Relaxed structures from a DFT study of these cases:
- a bilayer of α-In2Se3-type In2S3 (fourfold side down) in AbBcA BaAcB stacking; sites lettered from the bottom, anions in capitals
- a bilayer of α-In2Se3-type In2S3 (fourfold side down) in AbBcA CbBaC stacking; sites lettered from the bottom, anions in capitals
- a bilayer of α-In2Se3-type In2S3 (fourfold side down) midway between AbBcA BaAcB and AbBcA CbBaC stacking; sites lettered from the bottom, anions in capitals
- a bilayer of α-In2Se3-type In2S3 (fourfold side down) in AbBcA AcCbA stacking; sites lettered from the bottom, anions in capitals
- a bilayer of α-In2Se3-type In2S3 (fourfold side down) sliding from AbBcA BaAcB to AbBcA CbBaC stacking; sites lettered from the bottom, anions in capitals
- a bilayer of α-In2Se3-type In2S3 (fourfold side down) with its upper layer shifted 5/12 of the cell's long diagonal from AbBcA AcCbA stacking; sites lettered from the bottom, anions in capitals
- a bilayer of α-In2Se3-type In2S3 (fourfold side down) with its upper layer shifted 7/12 of the cell's long diagonal from AbBcA AcCbA stacking; sites lettered from the bottom, anions in capitals
- a bilayer of α-In2Se3-type In2S3 (fourfold side down) with its upper layer shifted 5/6 of the cell's long diagonal from AbBcA AcCbA stacking; sites lettered from the bottom, anions in capitals

They can include metastable forms, forms that only their symmetry keeps from distorting, and reference structures, such as a clean host or a free molecule. Many lattices were held, and may come from another functional.

A free-standing sheet (4 In and 6 S atoms), relaxed in r2SCAN+rVV10:
10
Lattice="3.3495 -1.9338 0 3.3495 1.9338 0 0 0 30" pbc="T T F"
S 0 0 6.744
In 2.233 0 7.89
S 2.233 0 10.275
In 4.466 0 11.903
S 0 0 13.107
S 0 0 16.894
In 4.466 0 18.04
S 4.466 0 20.424
In 2.233 0 22.053
S 0 0 23.256

A free-standing sheet (4 In and 6 S atoms), relaxed in r2SCAN+rVV10 with the layers' lateral shift held:
10
Lattice="3.3495 -1.9338 0 3.3495 1.9338 0 0 0 30" pbc="T T F"
S 6.682 0 7.257
In 2.215 0 8.403
S 2.239 0 10.787
In 4.48 0 12.416
S 0.016 0 13.617
S 2.331 0 16.619
In 0.117 0 17.796
S 5.033 0 19.636
In 2.38 0 21.431
S 0.188 0 22.624

A free-standing sheet (4 In and 6 S atoms), relaxed in r2SCAN+rVV10:
10
Lattice="3.3495 -1.9338 0 3.3495 1.9338 0 0 0 30" pbc="T T F"
S 0 0 7.138
In 2.233 0 8.283
S 2.233 0 10.668
In 4.466 0 12.295
S 0 0 13.497
S 2.233 0 16.505
In 0 0 17.646
S 0 0 20.031
In 4.466 0 21.659
S 2.233 0 22.863

A free-standing sheet (4 In and 6 S atoms), relaxed in r2SCAN+rVV10 with the layers' lateral shift held:
10
Lattice="3.3495 -1.9338 0 3.3495 1.9338 0 0 0 30" pbc="T T F"
S 6.626 0 7.113
In 2.155 0 8.258
S 2.262 0 10.641
In 4.525 0 12.269
S 0.063 0 13.471
S 2.723 0 16.532
In 0.486 0 17.673
S 0.59 0 20.055
In 5.079 0 21.685
S 2.845 0 22.888

A free-standing sheet (4 In and 6 S atoms), relaxed in r2SCAN+rVV10 with the layers' lateral shift held:
10
Lattice="3.3495 -1.9338 0 3.3495 1.9338 0 0 0 30" pbc="T T F"
S 6.692 0 7.065
In 2.226 0 8.21
S 2.234 0 10.595
In 4.471 0 12.223
S 0.009 0 13.425
S 3.341 0 16.577
In 1.104 0 17.719
S 1.123 0 20.104
In 5.59 0 21.732
S 3.357 0 22.936

A free-standing sheet (4 In and 6 S atoms), relaxed in r2SCAN+rVV10 with the layers' lateral shift held:
10
Lattice="3.3495 -1.9338 0 3.3495 1.9338 0 0 0 30" pbc="T T F"
S 0.051 0 7.108
In 2.287 0 8.254
S 2.213 0 10.638
In 4.423 0 12.266
S 6.656 0 13.468
S 3.979 0 16.535
In 1.746 0 17.677
S 1.643 0 20.059
In 6.084 0 21.689
S 3.853 0 22.892

A free-standing sheet (4 In and 6 S atoms), relaxed in r2SCAN+rVV10:
10
Lattice="3.3495 -1.9338 0 3.3495 1.9338 0 0 0 30" pbc="T T F"
S 0 0 7.139
In 2.233 0 8.285
S 2.233 0 10.67
In 4.466 0 12.298
S 0 0 13.499
S 4.466 0 16.503
In 2.233 0 17.644
S 2.233 0 20.029
In 0 0 21.657
S 4.466 0 22.861

A free-standing sheet (4 In and 6 S atoms), relaxed in r2SCAN+rVV10 with the layers' lateral shift held:
10
Lattice="3.3495 -1.9338 0 3.3495 1.9338 0 0 0 30" pbc="T T F"
S 6.539 0 6.979
In 2.064 0 8.126
S 2.3 0 10.5
In 4.596 0 12.133
S 0.132 0 13.335
S 5.441 0 16.668
In 3.207 0 17.812
S 3.409 0 20.189
In 1.23 0 21.821
S 5.693 0 23.024

A free-standing sheet (4 In and 6 S atoms), relaxed in rev-vdW-DF2:
10
Lattice="3.3693 -1.9453 0 3.3693 1.9453 0 0 0 31" pbc="T T F"
S 0 0 7.236
In 2.246 0 8.399
S 2.246 0 10.807
In 4.492 0 12.428
S 0 0 13.656
S 0 0 17.348
In 4.492 0 18.51
S 4.492 0 20.919
In 2.246 0 22.541
S 0 0 23.766

A free-standing sheet (4 In and 6 S atoms), relaxed in rev-vdW-DF2 with the layers' lateral shift held:
10
Lattice="3.3693 -1.9453 0 3.3693 1.9453 0 0 0 31" pbc="T T F"
S 6.721 0 7.743
In 2.227 0 8.908
S 2.251 0 11.315
In 4.508 0 12.94
S 0.017 0 14.162
S 2.34 0 17.079
In 0.117 0 18.276
S 5.067 0 20.125
In 2.393 0 21.926
S 0.19 0 23.137

A free-standing sheet (4 In and 6 S atoms), relaxed in rev-vdW-DF2:
10
Lattice="3.3693 -1.9453 0 3.3693 1.9453 0 0 0 31" pbc="T T F"
S 0 0 7.63
In 2.246 0 8.792
S 2.246 0 11.202
In 4.492 0 12.821
S 0 0 14.045
S 2.246 0 16.959
In 0 0 18.117
S 0 0 20.526
In 4.492 0 22.147
S 2.246 0 23.373

A free-standing sheet (4 In and 6 S atoms), relaxed in rev-vdW-DF2 with the layers' lateral shift held:
10
Lattice="3.3693 -1.9453 0 3.3693 1.9453 0 0 0 31" pbc="T T F"
S 6.674 0 7.59
In 2.179 0 8.752
S 2.27 0 11.16
In 4.544 0 12.781
S 0.056 0 14.007
S 2.734 0 16.998
In 0.485 0 18.157
S 0.595 0 20.565
In 5.114 0 22.188
S 2.865 0 23.414

A free-standing sheet (4 In and 6 S atoms), relaxed in rev-vdW-DF2 with the layers' lateral shift held:
10
Lattice="3.3693 -1.9453 0 3.3693 1.9453 0 0 0 31" pbc="T T F"
S 6.731 0 7.558
In 2.239 0 8.72
S 2.247 0 11.13
In 4.497 0 12.749
S 0.009 0 13.975
S 3.362 0 17.029
In 1.112 0 18.188
S 1.129 0 20.597
In 5.622 0 22.219
S 3.375 0 23.445

A free-standing sheet (4 In and 6 S atoms), relaxed in rev-vdW-DF2 with the layers' lateral shift held:
10
Lattice="3.3693 -1.9453 0 3.3693 1.9453 0 0 0 31" pbc="T T F"
S 0.048 0 7.586
In 2.296 0 8.748
S 2.228 0 11.157
In 4.452 0 12.777
S 6.698 0 14.004
S 3.998 0 17.001
In 1.75 0 18.16
S 1.657 0 20.568
In 6.123 0 22.192
S 3.879 0 23.417

A free-standing sheet (4 In and 6 S atoms), relaxed in rev-vdW-DF2:
10
Lattice="3.3693 -1.9453 0 3.3693 1.9453 0 0 0 31" pbc="T T F"
S 0 0 7.633
In 2.246 0 8.795
S 2.246 0 11.205
In 4.492 0 12.823
S 0 0 14.049
S 4.492 0 16.956
In 2.246 0 18.113
S 2.246 0 20.522
In 0 0 22.144
S 4.492 0 23.37

A free-standing sheet (4 In and 6 S atoms), relaxed in rev-vdW-DF2 with the layers' lateral shift held:
10
Lattice="3.3693 -1.9453 0 3.3693 1.9453 0 0 0 31" pbc="T T F"
S 6.57 0 7.474
In 2.07 0 8.637
S 2.315 0 11.035
In 4.629 0 12.66
S 0.139 0 13.887
S 5.463 0 17.119
In 3.218 0 18.28
S 3.432 0 20.68
In 1.245 0 22.307
S 5.734 0 23.532

A free-standing sheet (4 In and 6 S atoms), relaxed in optB86b-vdW:
10
Lattice="3.3621 -1.9411 0 3.3621 1.9411 0 0 0 31" pbc="T T F"
S 0 0 7.237
In 2.241 0 8.404
S 2.241 0 10.81
In 4.483 0 12.431
S 0 0 13.661
S 0 0 17.343
In 4.483 0 18.509
S 4.483 0 20.915
In 2.241 0 22.538
S 0 0 23.765

A free-standing sheet (4 In and 6 S atoms), relaxed in optB86b-vdW with the layers' lateral shift held:
10
Lattice="3.3621 -1.9411 0 3.3621 1.9411 0 0 0 31" pbc="T T F"
S 6.699 0 7.747
In 2.215 0 8.915
S 2.25 0 11.319
In 4.503 0 12.943
S 0.022 0 14.167
S 2.347 0 17.079
In 0.126 0 18.279
S 5.043 0 20.117
In 2.385 0 21.916
S 0.184 0 23.13

A free-standing sheet (4 In and 6 S atoms), relaxed in optB86b-vdW:
10
Lattice="3.3621 -1.9411 0 3.3621 1.9411 0 0 0 31" pbc="T T F"
S 0 0 7.623
In 2.241 0 8.788
S 2.241 0 11.196
In 4.483 0 12.815
S 0 0 14.042
S 2.241 0 16.962
In 0 0 18.124
S 0 0 20.53
In 4.483 0 22.152
S 2.241 0 23.38

A free-standing sheet (4 In and 6 S atoms), relaxed in optB86b-vdW with the layers' lateral shift held:
10
Lattice="3.3621 -1.9411 0 3.3621 1.9411 0 0 0 31" pbc="T T F"
S 6.654 0 7.589
In 2.168 0 8.755
S 2.269 0 11.16
In 4.539 0 12.781
S 0.06 0 14.009
S 2.723 0 16.996
In 0.478 0 18.159
S 0.597 0 20.563
In 5.107 0 22.187
S 2.862 0 23.415

A free-standing sheet (4 In and 6 S atoms), relaxed in optB86b-vdW with the layers' lateral shift held:
10
Lattice="3.3621 -1.9411 0 3.3621 1.9411 0 0 0 31" pbc="T T F"
S 6.716 0 7.552
In 2.233 0 8.719
S 2.243 0 11.125
In 4.488 0 12.745
S 0.01 0 13.973
S 3.353 0 17.031
In 1.108 0 18.194
S 1.128 0 20.6
In 5.611 0 22.222
S 3.369 0 23.45

A free-standing sheet (4 In and 6 S atoms), relaxed in optB86b-vdW with the layers' lateral shift held:
10
Lattice="3.3621 -1.9411 0 3.3621 1.9411 0 0 0 31" pbc="T T F"
S 0.053 0 7.585
In 2.297 0 8.751
S 2.221 0 11.157
In 4.439 0 12.777
S 6.68 0 14.006
S 3.997 0 16.999
In 1.755 0 18.162
S 1.649 0 20.567
In 6.105 0 22.191
S 3.866 0 23.418

A free-standing sheet (4 In and 6 S atoms), relaxed in optB86b-vdW:
10
Lattice="3.3621 -1.9411 0 3.3621 1.9411 0 0 0 31" pbc="T T F"
S 0 0 7.626
In 2.241 0 8.792
S 2.241 0 11.199
In 4.483 0 12.818
S 0 0 14.046
S 4.483 0 16.959
In 2.241 0 18.12
S 2.241 0 20.526
In 0 0 22.148
S 4.483 0 23.376

A free-standing sheet (4 In and 6 S atoms), relaxed in optB86b-vdW with the layers' lateral shift held:
10
Lattice="3.3621 -1.9411 0 3.3621 1.9411 0 0 0 31" pbc="T T F"
S 6.517 0 7.482
In 2.022 0 8.649
S 2.331 0 11.037
In 4.651 0 12.666
S 0.169 0 13.894
S 5.444 0 17.111
In 3.202 0 18.276
S 3.43 0 20.672
In 1.248 0 22.3
S 5.728 0 23.527

A free-standing sheet (4 In and 6 S atoms), relaxed in LDA:
10
Lattice="3.3121 -1.9122 0 3.3121 1.9122 0 0 0 30" pbc="T T F"
S 0 0 6.861
In 2.208 0 8.007
S 2.208 0 10.383
In 4.416 0 11.968
S 0 0 13.182
S 0 0 16.822
In 4.416 0 17.97
S 4.416 0 20.345
In 2.208 0 21.933
S 0 0 23.142

A free-standing sheet (4 In and 6 S atoms), relaxed in LDA with the layers' lateral shift held:
10
Lattice="3.3121 -1.9122 0 3.3121 1.9122 0 0 0 30" pbc="T T F"
S 0.108 0 7.116
In 2.32 0 8.262
S 2.171 0 10.634
In 4.33 0 12.222
S 6.528 0 13.435
S 1.308 0 16.577
In 5.73 0 17.724
S 5.423 0 20.082
In 3.15 0 21.676
S 0.949 0 22.885

A free-standing sheet (4 In and 6 S atoms), relaxed in LDA:
10
Lattice="3.3121 -1.9122 0 3.3121 1.9122 0 0 0 30" pbc="T T F"
S 0 0 7.281
In 2.208 0 8.427
S 2.208 0 10.804
In 4.416 0 12.388
S 0 0 13.602
S 2.208 0 16.403
In 0 0 17.548
S 0 0 19.925
In 4.416 0 21.512
S 2.208 0 22.723

A free-standing sheet (4 In and 6 S atoms), relaxed in LDA with the layers' lateral shift held:
10
Lattice="3.3121 -1.9122 0 3.3121 1.9122 0 0 0 30" pbc="T T F"
S 6.564 0 7.253
In 2.145 0 8.399
S 2.231 0 10.774
In 4.464 0 12.359
S 0.053 0 13.572
S 2.694 0 16.433
In 0.482 0 17.579
S 0.584 0 19.953
In 5.021 0 21.541
S 2.811 0 22.751

A free-standing sheet (4 In and 6 S atoms), relaxed in LDA with the layers' lateral shift held:
10
Lattice="3.3121 -1.9122 0 3.3121 1.9122 0 0 0 30" pbc="T T F"
S 6.602 0 7.204
In 2.185 0 8.35
S 2.216 0 10.726
In 4.433 0 12.31
S 0.02 0 13.524
S 3.288 0 16.48
In 1.075 0 17.627
S 1.118 0 20.002
In 5.54 0 21.59
S 3.331 0 22.8

A free-standing sheet (4 In and 6 S atoms), relaxed in LDA with the layers' lateral shift held:
10
Lattice="3.3121 -1.9122 0 3.3121 1.9122 0 0 0 30" pbc="T T F"
S 0.04 0 7.247
In 2.25 0 8.394
S 2.192 0 10.77
In 4.383 0 12.354
S 6.591 0 13.568
S 3.918 0 16.438
In 1.707 0 17.583
S 1.634 0 19.958
In 6.03 0 21.546
S 3.824 0 22.756

A free-standing sheet (4 In and 6 S atoms), relaxed in LDA:
10
Lattice="3.3121 -1.9122 0 3.3121 1.9122 0 0 0 30" pbc="T T F"
S 0 0 7.285
In 2.208 0 8.431
S 2.208 0 10.808
In 4.416 0 12.391
S 0 0 13.606
S 4.416 0 16.4
In 2.208 0 17.545
S 2.208 0 19.921
In 0 0 21.509
S 4.416 0 22.719

A free-standing sheet (4 In and 6 S atoms), relaxed in LDA with the layers' lateral shift held:
10
Lattice="3.3121 -1.9122 0 3.3121 1.9122 0 0 0 30" pbc="T T F"
S 6.53 0 7.067
In 2.109 0 8.214
S 2.246 0 10.586
In 4.492 0 12.172
S 0.079 0 13.386
S 5.42 0 16.619
In 3.213 0 17.767
S 3.355 0 20.138
In 1.183 0 21.728
S 5.597 0 22.938

A free-standing sheet (4 In and 6 S atoms), relaxed in r2SCAN+rVV10 with the layers' lateral shift held:
10
Lattice="3.3495 -1.9338 0 3.3495 1.9338 0 0 0 30" pbc="T T F"
S 3.345 1.835 7.041
In 2.228 -0.105 8.187
S 2.232 0.037 10.567
In 4.47 0.082 12.198
S 3.357 -1.849 13.4
S 3.325 0.356 16.604
In 1.089 0.351 17.748
S 1.131 0.542 20.124
In 5.602 0.587 21.756
S 3.368 0.582 22.959
